Relaxed structures from a DFT study of F at the coincidence interface of W(001) with TiN(001)

They can include metastable forms and reference structures, such as a clean host or a free molecule. Learned potentials proposed many of the starting structures, and made any amorphous part.

A slab (FN36Ti36W71), relaxed in r2SCAN with the first 26 atoms held:
144
Lattice="6.3378 6.3378 0 -6.3378 6.3378 0 0 0 34.14" pbc="T T F"
N 4.22 8.4 12.74
Ti -2.116 4.141 12.835
Ti 2.026 4.206 12.84
N -2.119 6.201 12.781
Ti 0.068 2.067 12.921
N -0.037 4.132 12.942
Ti -4.272 6.193 12.874
Ti 0.036 6.19 12.873
Ti 2.041 8.398 12.907
Ti 0.068 10.536 12.866
Ti 4.22 6.175 13.001
N 2.133 6.314 12.973
N 6.306 6.317 12.971
N -4.193 8.297 13.003
N -0.04 8.288 12.989
Ti -2.117 8.389 13.007
N 2.137 10.468 12.963
N -2.12 10.441 13.229
W -0.519 0.673 15.1
W -3.765 3.986 15.102
W -0.496 3.985 15.098
W 2.596 7.008 15.104
W -3.68 7.329 15.145
W -0.574 7.338 15.132
W 2.849 3.907 15.223
W -0.785 10.265 15.238
N -0.006 2.019 6.5
N -2.119 4.13 6.495
N 2.115 4.128 6.529
N -4.228 6.247 6.506
N -0.009 6.248 6.504
N 4.22 6.244 6.501
N -2.118 8.356 6.508
N 2.109 8.357 6.502
N -0.013 10.467 6.53
Ti 4.22 8.356 6.644
Ti -0.006 4.13 6.667
Ti -2.119 6.245 6.652
Ti 2.112 6.244 6.678
Ti -4.227 8.356 6.68
Ti -0.008 8.356 6.681
Ti -2.117 10.469 6.691
Ti 2.108 10.469 6.669
Ti -0.009 12.582 6.679
N -2.118 6.246 8.645
N 4.22 8.356 8.639
Ti 0.002 2.018 8.665
Ti -2.119 4.134 8.656
N -0.006 4.129 8.655
Ti 2.105 4.136 8.712
Ti -4.238 6.241 8.677
Ti 0.003 6.241 8.675
N 2.113 6.247 8.68
Ti 4.22 6.242 8.66
N -4.227 8.359 8.685
Ti -2.118 8.358 8.668
N -0.009 8.359 8.684
Ti 2.1 8.357 8.668
N -2.117 10.47 8.699
Ti -0.002 10.473 8.714
N 2.107 10.468 8.659
N -0.01 12.584 8.683
Ti -0.018 4.121 10.746
N 0.006 2.024 10.804
N -2.119 4.132 10.767
N 2.114 4.133 10.808
N -4.233 6.245 10.794
N -0.003 6.246 10.791
N 4.22 6.23 10.835
Ti -2.118 6.289 10.802
Ti 2.136 6.277 10.796
Ti -4.198 8.348 10.82
Ti -0.041 8.347 10.816
Ti 4.224 8.325 10.817
N -2.118 8.373 10.848
N 2.097 8.361 10.803
Ti -2.116 10.46 10.844
N -0.012 10.47 10.82
Ti 2.116 10.46 10.755
Ti -0.034 12.614 10.801
W -2.13 2.386 16.592
W 1.02 2.396 16.636
W -5.286 5.554 16.622
W -2.128 5.565 16.598
W 1.025 5.552 16.619
W 1.056 8.735 16.636
W 4.203 5.592 16.711
W -2.13 8.706 16.778
W -3.706 3.976 18.246
W -0.557 3.976 18.246
W -0.542 0.816 18.256
W 2.607 3.982 18.276
W -3.725 7.129 18.266
W -0.536 7.129 18.261
W 2.617 7.156 18.26
W -0.533 10.319 18.283
W -2.132 2.395 19.811
W 1.031 2.39 19.832
W -5.297 5.56 19.829
W -2.131 5.554 19.815
W 1.036 5.562 19.832
W 4.208 5.568 19.848
W 1.044 8.729 19.831
W -2.13 8.728 19.863
W -0.547 0.807 21.414
W -3.715 3.974 21.412
W -0.546 3.976 21.42
W 2.622 3.976 21.417
W -3.715 7.145 21.421
W -0.546 7.145 21.412
W 2.622 7.146 21.425
W -0.546 10.316 21.423
W -2.127 2.391 22.987
W 1.034 2.394 23.002
W -5.298 5.562 23
W -2.126 5.556 22.989
W 1.034 5.556 23.008
W 4.202 5.562 23.009
W -2.133 8.729 23.013
W 1.038 8.725 23.002
W -0.546 0.82 24.574
W -3.707 3.967 24.564
W -0.532 3.973 24.604
W 2.594 3.972 24.555
W -0.555 7.126 24.559
W 2.62 7.14 24.601
W -3.703 7.163 24.579
W -0.544 10.316 24.568
W -2.11 2.411 26.147
W -2.126 5.561 26.142
W 1.061 2.386 26.218
W 4.176 5.525 26.179
W -5.267 5.594 26.152
W 1.022 5.554 26.222
W -2.142 8.748 26.185
W 0.996 8.693 26.174
W 2.58 3.977 27.57
W 5.65 6.976 27.618
W -0.675 7.152 27.619
W 2.82 7.331 27.64
W 2.426 10.168 27.622
W -0.316 10.505 27.633
W -3.559 7.1 27.651
F -2.091 7.107 29.213

A slab (FN36Ti36W71), relaxed in r2SCAN with the first 26 atoms held:
144
Lattice="6.3378 6.3378 0 -6.3378 6.3378 0 0 0 34.14" pbc="T T F"
N 4.22 8.4 12.74
Ti -2.116 4.141 12.835
Ti 2.026 4.206 12.84
N -2.119 6.201 12.781
Ti 0.068 2.067 12.921
N -0.037 4.132 12.942
Ti -4.272 6.193 12.874
Ti 0.036 6.19 12.873
Ti 2.041 8.398 12.907
Ti 0.068 10.536 12.866
Ti 4.22 6.175 13.001
N 2.133 6.314 12.973
N 6.306 6.317 12.971
N -4.193 8.297 13.003
N -0.04 8.288 12.989
Ti -2.117 8.389 13.007
N 2.137 10.468 12.963
N -2.12 10.441 13.229
W -0.519 0.673 15.1
W -3.765 3.986 15.102
W -0.496 3.985 15.098
W 2.596 7.008 15.104
W -3.68 7.329 15.145
W -0.574 7.338 15.132
W 2.849 3.907 15.223
W -0.785 10.265 15.238
N -0.006 2.019 6.5
N -2.119 4.13 6.495
N 2.115 4.128 6.529
N -4.228 6.247 6.506
N -0.008 6.248 6.504
N 4.22 6.244 6.501
N -2.118 8.356 6.508
N 2.108 8.357 6.502
N -0.013 10.467 6.53
Ti 4.22 8.356 6.644
Ti -0.006 4.13 6.667
Ti -2.119 6.245 6.652
Ti 2.111 6.244 6.678
Ti -4.227 8.355 6.68
Ti -0.009 8.356 6.681
Ti -2.118 10.469 6.691
Ti 2.108 10.469 6.669
Ti -0.009 12.582 6.679
N -2.118 6.246 8.645
N 4.22 8.355 8.639
Ti 0.002 2.018 8.665
Ti -2.118 4.134 8.656
N -0.006 4.129 8.655
Ti 2.105 4.136 8.712
Ti -4.238 6.241 8.677
Ti 0.003 6.241 8.674
N 2.113 6.247 8.68
Ti 4.22 6.242 8.66
N -4.227 8.359 8.685
Ti -2.118 8.358 8.667
N -0.009 8.359 8.684
Ti 2.1 8.357 8.668
N -2.117 10.47 8.699
Ti -0.003 10.473 8.714
N 2.107 10.468 8.659
N -0.01 12.584 8.683
Ti -0.018 4.121 10.746
N 0.006 2.023 10.804
N -2.119 4.132 10.767
N 2.114 4.132 10.808
N -4.233 6.245 10.794
N -0.003 6.246 10.791
N 4.22 6.23 10.835
Ti -2.118 6.288 10.802
Ti 2.135 6.277 10.796
Ti -4.198 8.348 10.82
Ti -0.041 8.347 10.816
Ti 4.224 8.325 10.817
N -2.118 8.373 10.847
N 2.097 8.361 10.803
Ti -2.116 10.46 10.844
N -0.012 10.47 10.819
Ti 2.116 10.46 10.755
Ti -0.034 12.614 10.8
W -2.13 2.387 16.592
W 1.019 2.397 16.637
W -5.286 5.555 16.622
W -2.129 5.566 16.599
W 1.024 5.553 16.619
W 1.056 8.736 16.637
W 4.203 5.592 16.712
W -2.13 8.706 16.778
W -3.705 3.98 18.247
W -0.556 3.978 18.247
W -0.542 0.818 18.256
W 2.608 3.983 18.277
W -3.724 7.13 18.267
W -0.535 7.131 18.261
W 2.618 7.158 18.26
W -0.533 10.321 18.283
W -2.131 2.398 19.811
W 1.032 2.392 19.833
W -5.297 5.563 19.83
W -2.131 5.557 19.817
W 1.037 5.564 19.832
W 4.208 5.571 19.849
W 1.045 8.733 19.83
W -2.13 8.73 19.865
W -0.548 0.811 21.414
W -3.715 3.979 21.413
W -0.545 3.979 21.422
W 2.623 3.978 21.419
W -3.714 7.146 21.423
W -0.543 7.148 21.41
W 2.623 7.151 21.426
W -0.546 10.319 21.42
W -2.127 2.397 22.987
W 1.036 2.397 23.005
W -5.301 5.567 23
W -2.123 5.559 22.994
W 1.037 5.559 23.006
W 4.2 5.565 23.012
W -2.134 8.73 23.016
W 1.038 8.731 22.998
W -0.542 7.134 24.544
W -0.556 0.826 24.571
W -3.7 3.982 24.573
W -0.521 3.975 24.603
W 2.602 3.96 24.562
W -3.7 7.163 24.589
W 2.618 7.152 24.602
W -0.558 10.313 24.556
W -5.299 5.59 26.14
W -2.113 2.435 26.15
W 1.063 2.374 26.221
W 4.155 5.528 26.18
W -2.093 5.582 26.155
W 1.041 5.55 26.217
W -2.131 8.729 26.222
W 1.004 8.72 26.17
W 2.613 3.925 27.582
W 5.587 7.005 27.606
W -0.541 7.164 27.561
W -0.368 10.483 27.605
W -3.845 3.909 27.682
W -3.642 6.955 27.671
W 2.762 7.417 27.656
F -3.712 5.556 29.18

A slab (N36Ti36W71), relaxed in r2SCAN with the first 26 atoms held:
143
Lattice="6.3378 6.3378 0 -6.3378 6.3378 0 0 0 34.14" pbc="T T F"
N 4.22 8.4 12.74
Ti -2.116 4.141 12.835
Ti 2.026 4.206 12.84
N -2.119 6.201 12.781
Ti 0.068 2.067 12.921
N -0.037 4.132 12.942
Ti -4.272 6.193 12.874
Ti 0.036 6.19 12.873
Ti 2.041 8.398 12.907
Ti 0.068 10.536 12.866
Ti 4.22 6.175 13.001
N 2.133 6.314 12.973
N 6.306 6.317 12.971
N -4.193 8.297 13.003
N -0.04 8.288 12.989
Ti -2.117 8.389 13.007
N 2.137 10.468 12.963
N -2.12 10.441 13.229
W -0.519 0.673 15.1
W -3.765 3.986 15.102
W -0.496 3.985 15.098
W 2.596 7.008 15.104
W -3.68 7.329 15.145
W -0.574 7.338 15.132
W 2.849 3.907 15.223
W -0.785 10.265 15.238
N -0.005 2.019 6.5
N -2.117 4.13 6.496
N 2.116 4.129 6.529
N -4.227 6.247 6.507
N -0.007 6.248 6.505
N 4.221 6.244 6.501
N -2.117 8.357 6.508
N 2.11 8.357 6.503
N -0.012 10.467 6.53
Ti 4.221 8.357 6.645
Ti -0.005 4.13 6.668
Ti -2.117 6.245 6.653
Ti 2.113 6.244 6.678
Ti -4.226 8.356 6.68
Ti -0.007 8.356 6.681
Ti -2.116 10.469 6.691
Ti 2.109 10.469 6.67
Ti -0.008 12.583 6.68
N -2.117 6.246 8.645
N 4.221 8.356 8.639
Ti 0.003 2.018 8.666
Ti -2.117 4.134 8.657
N -0.005 4.13 8.655
Ti 2.106 4.136 8.713
Ti -4.237 6.241 8.677
Ti 0.004 6.241 8.675
N 2.114 6.247 8.681
Ti 4.221 6.242 8.66
N -4.226 8.359 8.685
Ti -2.117 8.359 8.668
N -0.008 8.359 8.685
Ti 2.101 8.357 8.669
N -2.116 10.47 8.7
Ti -0.002 10.473 8.714
N 2.108 10.468 8.659
N -0.009 12.584 8.683
Ti -0.017 4.121 10.747
N 0.007 2.023 10.805
N -2.118 4.133 10.768
N 2.115 4.132 10.808
N -4.233 6.245 10.794
N -0.003 6.246 10.791
N 4.22 6.23 10.836
Ti -2.117 6.289 10.802
Ti 2.136 6.277 10.796
Ti -4.197 8.348 10.82
Ti -0.04 8.347 10.817
Ti 4.224 8.325 10.817
N -2.118 8.374 10.848
N 2.097 8.361 10.804
Ti -2.115 10.46 10.845
N -0.011 10.47 10.82
Ti 2.116 10.46 10.756
Ti -0.033 12.614 10.801
W -2.13 2.386 16.593
W 1.02 2.396 16.637
W -5.286 5.554 16.622
W -2.128 5.565 16.598
W 1.025 5.552 16.62
W 1.056 8.736 16.636
W 4.203 5.591 16.713
W -2.13 8.705 16.778
W -3.706 3.977 18.247
W -0.556 3.976 18.247
W -0.542 0.817 18.255
W 2.608 3.981 18.276
W -3.724 7.129 18.268
W -0.536 7.13 18.262
W 2.617 7.156 18.259
W -0.533 10.319 18.284
W -2.131 2.396 19.811
W 1.032 2.39 19.834
W -5.297 5.56 19.83
W -2.131 5.555 19.816
W 1.036 5.562 19.832
W 4.208 5.568 19.849
W 1.044 8.73 19.83
W -2.13 8.728 19.865
W -0.548 0.808 21.411
W -3.714 3.977 21.414
W -0.545 3.976 21.421
W 2.621 3.977 21.418
W -3.716 7.145 21.425
W -0.547 7.145 21.414
W 2.623 7.147 21.422
W -0.546 10.315 21.425
W -2.125 2.393 22.987
W 1.034 2.396 23.007
W -5.3 5.563 22.996
W -2.126 5.56 22.987
W 1.033 5.557 23.006
W 4.201 5.561 23.013
W -2.136 8.729 23.019
W 1.039 8.727 22.995
W -0.553 0.82 24.559
W -3.707 3.977 24.571
W -0.526 3.976 24.612
W 2.592 3.978 24.562
W -0.551 7.133 24.561
W 2.63 7.134 24.591
W -3.709 7.156 24.592
W -0.549 10.314 24.576
W -2.104 2.399 26.148
W -5.308 5.592 26.145
W -2.104 5.554 26.147
W 1.036 8.699 26.145
W 1.038 2.392 26.222
W 4.173 5.532 26.203
W 1.039 5.561 26.221
W -2.168 8.761 26.202
W -0.672 0.684 27.599
W -3.923 3.988 27.636
W 2.573 3.979 27.58
W -3.537 6.948 27.636
W -0.681 7.28 27.602
W 2.795 7.335 27.629
W -0.263 10.302 27.641
